Relaxed structures: I41/amd YSi2(001) on Im-3m Fe(100)

1 cell of YSi2(001) on 2 of Fe(100), with [100] along [01-1]; the film is strained by +2.1% and +2.1% in the plane and −3.2% along its normal. The learned potential PET-MAD placed the film on the substrate, for up to three pairs of terminations. DFT then relaxed up to 6 Å on each side of the interface, with the rest of the substrate held and the rest of the film rigid, and the same atoms of each slab alone.

The interface (18 Fe, 8 Si and 4 Y atoms), relaxed in r2SCAN+rVV10:
30
Lattice="2.855 2.855 0 -2.855 2.855 0 0 0 40.32" pbc="T T F"
Fe 0 0 7.415
Fe 0 2.855 7.415
Fe -1.427 1.427 8.843
Fe 1.427 1.427 8.843
Fe 0 0 10.27
Fe 0 2.855 10.27
Fe -1.427 1.427 11.698
Fe 1.427 1.427 11.698
Fe 0 0 13.125
Fe 0 2.855 13.125
Fe 1.427 4.282 14.543
Fe 1.427 1.427 14.551
Fe -0.002 2.855 15.995
Fe 2.853 2.855 15.995
Fe 1.425 1.428 17.419
Fe 1.425 4.282 17.419
Fe -0.004 2.856 18.829
Fe 2.851 2.855 18.831
Si 1.423 1.428 20.056
Y 1.421 4.283 21.285
Si 1.421 1.428 22.436
Si 2.847 2.857 23.637
Y -0.009 2.856 24.782
Si 2.844 2.854 25.927
Si -1.431 1.434 27.1
Y 1.421 1.433 28.215
Si -1.431 1.432 29.39
Si -0.01 2.864 30.591
Y -0.004 0.004 31.798
Si -0.006 2.855 32.867

The strained slab of I41/amd YSi2(001) alone (8 Si and 4 Y atoms), relaxed in r2SCAN+rVV10:
12
Lattice="2.855 2.855 0 -2.855 2.855 0 0 0 25.92" pbc="T T F"
Si 1.421 1.43 6.616
Y 1.42 4.285 7.7
Si 1.419 1.432 8.875
Si 2.852 2.855 10.108
Y -0.005 2.855 11.295
Si 2.847 2.853 12.371
Si -1.428 1.433 13.544
Y 1.424 1.432 14.658
Si -1.428 1.431 15.833
Si -0.006 2.863 17.035
Y -0.001 0.003 18.242
Si -0.003 2.854 19.311
